Relaxed structures: R3m MoS2(0001) on Fd-3m Ge(111)

7 cells of MoS2(0001) on 4 of Ge(111), with [1-540] along [10-1]; the film is strained by −4.8% and −4.8% in the plane and +2.6% along its normal. The learned potential PET-MAD placed the film on the substrate, for up to three pairs of terminations. DFT then relaxed up to 6 Å on each side of the interface, with the rest of the substrate held and the rest of the film rigid, and the same atoms of each slab alone.

The interface (56 Ge, 4 H, 28 Mo and 56 S atoms), relaxed in r2SCAN+rVV10:
144
Lattice="8.0016 0 0 -4.0008 6.9296 0 0 0 60.48" pbc="T T F"
H 2.011 1.156 6.857
H 6.012 1.156 6.857
H 0.01 4.621 6.857
H 4.011 4.621 6.857
Ge 2.009 1.157 8.399
Ge 6.01 1.157 8.399
Ge 0.009 4.622 8.399
Ge 4.01 4.622 8.399
Ge 0.008 2.312 9.178
Ge 4.009 2.312 9.178
Ge -1.992 5.776 9.178
Ge 2.008 5.776 9.178
Ge 0.007 2.311 11.623
Ge 4.008 2.311 11.623
Ge -1.993 5.775 11.623
Ge 2.008 5.775 11.623
Ge 0.007 0.001 12.445
Ge 4.008 0.001 12.445
Ge -1.993 3.465 12.445
Ge 2.007 3.465 12.445
Ge 0 0 14.894
Ge 4.001 0 14.894
Ge -2 3.465 14.894
Ge 2 3.465 14.894
Ge 2 1.155 15.711
Ge 6.001 1.155 15.711
Ge 0 4.62 15.711
Ge 4.001 4.62 15.711
Ge 2 1.155 18.161
Ge 6.001 1.155 18.161
Ge 0 4.62 18.161
Ge 4.001 4.62 18.161
Ge 0 2.31 18.977
Ge 4.001 2.31 18.977
Ge -2 5.775 18.977
Ge 2 5.775 18.977
Ge 0 2.31 21.427
Ge 4.001 2.31 21.427
Ge -2 5.775 21.427
Ge 2 5.775 21.427
Ge 0 0 22.244
Ge 4.001 0 22.244
Ge -2 3.465 22.244
Ge 2 3.465 22.244
Ge 0 0.005 24.719
Ge 4.02 0.003 24.703
Ge 2.001 3.45 24.705
Ge 5.988 3.482 24.702
Ge 2.018 1.144 25.544
Ge 5.998 1.185 25.534
Ge -0.003 4.622 25.502
Ge 3.975 4.622 25.538
Ge 1.985 1.094 28.021
Ge 6.078 1.151 28.007
Ge 0.02 4.614 27.96
Ge 3.968 4.655 28.013
Ge 4.014 2.297 28.679
Ge 0.043 2.346 28.841
Ge -1.98 5.712 28.825
Ge 1.96 5.787 28.848
S 4.025 2.309 31.429
S -1.108 3.284 31.438
S 1.755 4.298 31.446
S -0.555 6.27 31.442
S 6.328 0.318 31.469
S 1.158 1.31 31.469
S 4.603 5.297 31.467
Mo 0.033 4.616 33.045
Mo 4.606 0.662 33.061
Mo -0.539 1.653 33.083
Mo 2.317 2.635 33.065
Mo 5.169 3.629 33.06
Mo 2.881 5.607 33.084
Mo -2.252 6.592 33.084
S 6.309 0.332 34.688
S 1.177 1.322 34.688
S 4.031 2.308 34.669
S -1.117 3.311 34.672
S 1.736 4.28 34.678
S 4.603 5.269 34.687
S -0.529 6.263 34.673
S 0.03 0.005 37.835
S 2.888 0.995 37.835
S 5.745 1.984 37.835
S 0.602 2.974 37.835
S 3.459 3.964 37.835
S -1.685 4.954 37.835
S 1.173 5.944 37.835
Mo 6.318 0.335 39.436
Mo 1.174 1.325 39.436
Mo 4.032 2.315 39.436
Mo -1.112 3.305 39.436
Mo 1.746 4.295 39.436
Mo 4.603 5.285 39.436
Mo -0.541 6.275 39.436
S 0.031 0.006 41.039
S 2.889 0.995 41.039
S 5.746 1.985 41.039
S 0.602 2.975 41.039
S 3.46 3.965 41.039
S -1.684 4.955 41.039
S 1.174 5.945 41.039
S 4.602 0.664 44.197
S -0.541 1.655 44.197
S 2.316 2.644 44.197
S 5.174 3.634 44.197
S 0.03 4.624 44.197
S 2.888 5.614 44.197
S -2.256 6.604 44.197
Mo 0.031 0.005 45.799
Mo 2.889 0.995 45.799
Mo 5.746 1.985 45.799
Mo 0.603 2.975 45.799
Mo 3.46 3.965 45.799
Mo -1.684 4.955 45.799
Mo 1.174 5.945 45.799
S 4.603 0.665 47.402
S -0.541 1.655 47.402
S 2.317 2.645 47.402
S 5.175 3.635 47.402
S 0.031 4.625 47.402
S 2.889 5.615 47.402
S -2.255 6.605 47.402
S 6.306 0.327 50.449
S 1.163 1.317 50.449
S 4.02 2.307 50.449
S -1.124 3.297 50.449
S 1.734 4.287 50.449
S 4.592 5.277 50.449
S -0.552 6.267 50.449
Mo 4.594 0.656 52.051
Mo -0.55 1.646 52.051
Mo 2.308 2.636 52.051
Mo 5.165 3.626 52.051
Mo 0.021 4.616 52.051
Mo 2.879 5.606 52.051
Mo -2.265 6.596 52.051
S 6.308 0.328 53.656
S 1.164 1.317 53.656
S 4.022 2.307 53.656
S -1.122 3.297 53.656
S 1.736 4.287 53.656
S 4.593 5.277 53.656
S -0.551 6.267 53.656

The strained slab of R3m MoS2(0001) alone (28 Mo and 56 S atoms), relaxed in r2SCAN+rVV10:
84
Lattice="8.0016 0 0 -4.0008 6.9296 0 0 0 35.84" pbc="T T F"
S 6.325 0.331 6.881
S 1.181 1.321 6.881
S 4.039 2.311 6.881
S -1.104 3.301 6.882
S 1.753 4.291 6.882
S 4.611 5.28 6.881
S -0.533 6.271 6.881
Mo 4.609 0.658 8.486
Mo -0.535 1.648 8.486
Mo 2.323 2.638 8.486
Mo 5.181 3.628 8.486
Mo 0.037 4.619 8.486
Mo 2.895 5.608 8.486
Mo -2.249 6.598 8.486
S 6.324 0.33 10.089
S 1.18 1.32 10.089
S 4.038 2.31 10.089
S -1.106 3.3 10.089
S 1.752 4.29 10.089
S 4.609 5.28 10.089
S -0.534 6.27 10.089
S 2.895 0.986 13.138
S 5.753 1.976 13.138
S 0.609 2.966 13.138
S 3.466 3.956 13.138
S -1.678 4.946 13.138
S 1.18 5.936 13.138
S -3.964 6.926 13.138
Mo 6.325 0.327 14.739
Mo 1.181 1.317 14.739
Mo 4.039 2.307 14.739
Mo -1.105 3.297 14.739
Mo 1.753 4.287 14.739
Mo 4.61 5.277 14.739
Mo -0.533 6.267 14.739
S 2.896 0.987 16.342
S 5.753 1.977 16.342
S 0.61 2.967 16.342
S 3.467 3.957 16.342
S -1.677 4.947 16.342
S 1.181 5.937 16.342
S -3.963 6.927 16.342
S 4.609 0.656 19.5
S -0.534 1.646 19.5
S 2.323 2.636 19.5
S 5.181 3.626 19.5
S 0.037 4.616 19.5
S 2.895 5.606 19.5
S -2.249 6.596 19.5
Mo 2.896 0.987 21.102
Mo 5.753 1.977 21.102
Mo 0.61 2.967 21.102
Mo 3.467 3.957 21.102
Mo -1.677 4.947 21.102
Mo 1.181 5.937 21.102
Mo -3.963 6.927 21.102
S 4.61 0.657 22.704
S -0.534 1.647 22.704
S 2.324 2.637 22.704
S 5.182 3.627 22.704
S 0.038 4.617 22.704
S 2.896 5.607 22.704
S -2.248 6.597 22.704
S 6.314 0.319 25.752
S 1.17 1.309 25.752
S 4.027 2.299 25.752
S -1.117 3.289 25.752
S 1.741 4.279 25.752
S 4.599 5.269 25.752
S -0.545 6.259 25.752
Mo 4.601 0.648 27.354
Mo -0.543 1.638 27.354
Mo 2.315 2.628 27.354
Mo 5.172 3.618 27.354
Mo 0.028 4.608 27.354
Mo 2.886 5.598 27.354
Mo -2.258 6.588 27.354
S 6.315 0.319 28.959
S 1.171 1.309 28.959
S 4.029 2.299 28.959
S -1.115 3.289 28.959
S 1.743 4.279 28.959
S 4.6 5.269 28.959
S -0.544 6.259 28.959
